Relaxed structures: P63/mmc SrIn2P2(0001) on P63mc CdS(10-10)

2 cells of SrIn2P2(0001) on 1 of CdS(10-10), with [11-20] along [1-210]; the film is strained by +1.0% and −5.0% in the plane and +1.4% along its normal. The learned potential PET-MAD placed the film on the substrate, for up to three pairs of terminations. DFT then relaxed up to 6 Å on each side of the interface, with the rest of the substrate held and the rest of the film rigid, and the same atoms of each slab alone.

The interface (12 Cd, 12 In, 12 P, 12 S and 6 Sr atoms), relaxed in r2SCAN+rVV10:
54
Lattice="4.1492 0 0 0 6.7608 0 0 0 60.48" pbc="T T F"
S 2.075 4.019 7.062
Cd 2.078 6.305 7.814
Cd 0 3.365 8.302
S 0.002 0.775 8.451
S 0 4.176 10.768
Cd 0 6.713 10.87
S 2.075 0.842 11.994
Cd 2.075 3.383 11.994
Cd 2.075 0.003 14.39
S 2.075 4.223 14.39
S 0 0.842 15.588
Cd 0 3.383 15.588
Cd 0 0.003 17.983
S 0 4.223 17.983
S 2.075 0.842 19.181
Cd 2.075 3.383 19.181
Cd 2.075 0.003 21.576
S 2.075 4.223 21.576
Cd 0.004 3.344 22.717
S 0.024 0.808 22.836
S 3.877 4.231 25.047
Cd 0.15 6.718 25.254
Cd 1.817 3.5 26.377
S 2.254 0.86 26.5
In 0.801 3.947 28.872
In 2.696 0.659 28.993
P 0.638 6.276 30.007
P 2.889 2.9 30.171
Sr 0.773 1.804 32.099
Sr 2.787 5.178 32.064
P 2.816 0.709 34.044
P 0.742 4.089 34.044
In 2.816 3.003 35.205
In 0.741 6.383 35.205
In 2.816 3.008 37.983
In 0.742 6.389 37.983
P 2.816 0.715 39.145
P 0.742 4.096 39.145
Sr 0.742 1.819 41.124
Sr 2.817 5.2 41.124
P 2.816 2.929 43.106
P 0.742 6.31 43.106
In 2.817 0.636 44.269
In 0.742 4.016 44.269
In 2.817 0.629 47.048
In 0.742 4.009 47.048
P 2.817 2.922 48.21
P 0.742 6.302 48.21
Sr 0.744 1.836 50.227
Sr 2.818 5.216 50.227
P 2.817 0.755 52.177
P 0.742 4.135 52.177
In 2.815 3.069 53.414
In 0.74 6.45 53.414

The strained slab of P63/mmc SrIn2P2(0001) alone (12 In, 12 P and 6 Sr atoms), relaxed in r2SCAN+rVV10:
30
Lattice="4.1492 0 0 0 6.7608 0 0 0 38.4" pbc="T T F"
In 0.739 3.782 6.66
In 2.811 0.674 7.739
P 0.737 6.11 8.223
P 2.813 2.992 8.433
Sr 0.738 1.842 10.38
Sr 2.813 5.142 10.398
P 2.813 0.711 12.359
P 0.738 4.091 12.359
In 2.812 3.005 13.52
In 0.738 6.385 13.52
In 2.813 3.011 16.297
In 0.738 6.391 16.297
P 2.813 0.718 17.459
P 0.739 4.098 17.459
Sr 0.739 1.822 19.438
Sr 2.813 5.202 19.438
P 2.813 2.932 21.421
P 0.738 6.312 21.421
In 2.813 0.638 22.583
In 0.739 4.018 22.583
In 2.814 0.631 25.362
In 0.739 4.011 25.362
P 2.813 2.924 26.525
P 0.739 6.304 26.525
Sr 0.74 1.838 28.541
Sr 2.815 5.218 28.541
P 2.814 0.757 30.491
P 0.739 4.137 30.491
In 2.812 3.071 31.729
In 0.737 6.452 31.729
